Relaxed structures: In0.5Ga0.5P/In0.125Al0.3125Ga0.5625P on GaAs(001)

Each layer is strained to the substrate's lattice, and an alloy is one quasirandom cell.

A superlattice of the two layers (Al9Ga25In14P48), relaxed in r2SCAN:
96
Lattice="7.9917 0 0 0 7.9917 0 0 0 33.054" pbc="T T T"
Ga 4.008 4.017 0.625
Ga 7.974 4.021 0.627
Ga 4.012 7.968 0.646
In 7.975 7.975 0.692
P 1.998 4.002 1.905
P 2.121 0.001 2.036
P 5.986 4.079 1.977
P 5.87 7.898 2.108
In 2.045 2.045 3.502
In 5.954 2.033 3.496
Ga 5.948 5.947 3.456
In 2.034 5.953 3.502
P 7.868 5.988 4.833
P 0.002 1.992 4.965
P 4.114 5.882 4.96
P 4.003 2.11 5.093
Ga 4.041 4.037 6.443
In 7.954 4.033 6.433
In 7.944 7.944 6.438
In 4.034 7.954 6.44
P 2.107 4.105 7.801
P 5.888 4 7.921
P 1.995 7.878 7.921
P 5.988 0.004 8.04
In 2.034 2.033 9.277
Ga 5.953 2.039 9.298
Ga 2.04 5.952 9.267
Ga 5.96 5.961 9.283
P 0.003 5.879 10.528
P 7.883 2.116 10.641
P 4.001 5.986 10.653
P 4.102 1.999 10.765
Ga 4.027 4.03 12.033
Ga 7.951 4.039 12.005
Ga 4.039 7.951 12.029
In 7.958 7.956 11.981
P 1.987 4.002 13.272
P 2.089 7.991 13.341
P 5.996 4.11 13.402
P 5.913 7.875 13.473
In 2.01 2.018 14.838
In 5.986 2.012 14.847
In 2.005 5.978 14.848
Ga 5.98 5.975 14.885
P 4.078 5.986 16.307
P 7.902 5.995 16.295
P 0.003 1.997 16.379
P 3.995 2 16.389
Ga 4.008 4.012 17.635
Ga 7.977 4.014 17.647
Al 7.977 7.973 17.645
Ga 4.009 7.974 17.657
P 2.013 4.018 18.947
P 5.978 4.009 18.963
P 1.994 7.966 18.973
P 5.996 7.977 18.989
Al 2.017 2.015 20.258
Ga 5.979 2.017 20.257
Al 2.015 5.974 20.306
Al 5.977 5.974 20.311
P 7.982 2.089 21.523
P 4.012 1.996 21.609
P 0 5.894 21.575
P 3.996 5.993 21.663
Al 4.017 0.021 22.976
In 7.972 0.018 22.969
Ga 4.011 3.971 22.967
Ga 7.974 3.968 22.96
P 2.097 0.103 24.333
P 1.996 3.9 24.252
P 5.992 3.991 24.334
P 5.899 7.991 24.419
Ga 2.015 2.021 25.697
Ga 5.98 2.014 25.703
In 2.01 5.976 25.7
Ga 5.977 5.974 25.711
P 0.002 2.003 27.017
P 3.997 2.017 27.041
P 4.088 5.983 27.13
P 7.896 5.994 27.107
Ga 4.016 0.026 28.389
Al 7.977 0.024 28.38
Ga 4.014 3.977 28.393
Ga 7.975 3.976 28.383
P 1.997 0.013 29.699
P 6 0.027 29.723
P 2.009 3.988 29.689
P 5.986 3.974 29.713
Al 2.013 2.011 31.036
Ga 5.983 2.011 31.047
Al 2.011 5.986 30.994
Al 5.983 5.987 30.999
P 7.985 2.081 32.322
P 0 5.916 32.265
P 3.997 5.998 32.329
P 4.009 1.994 32.383
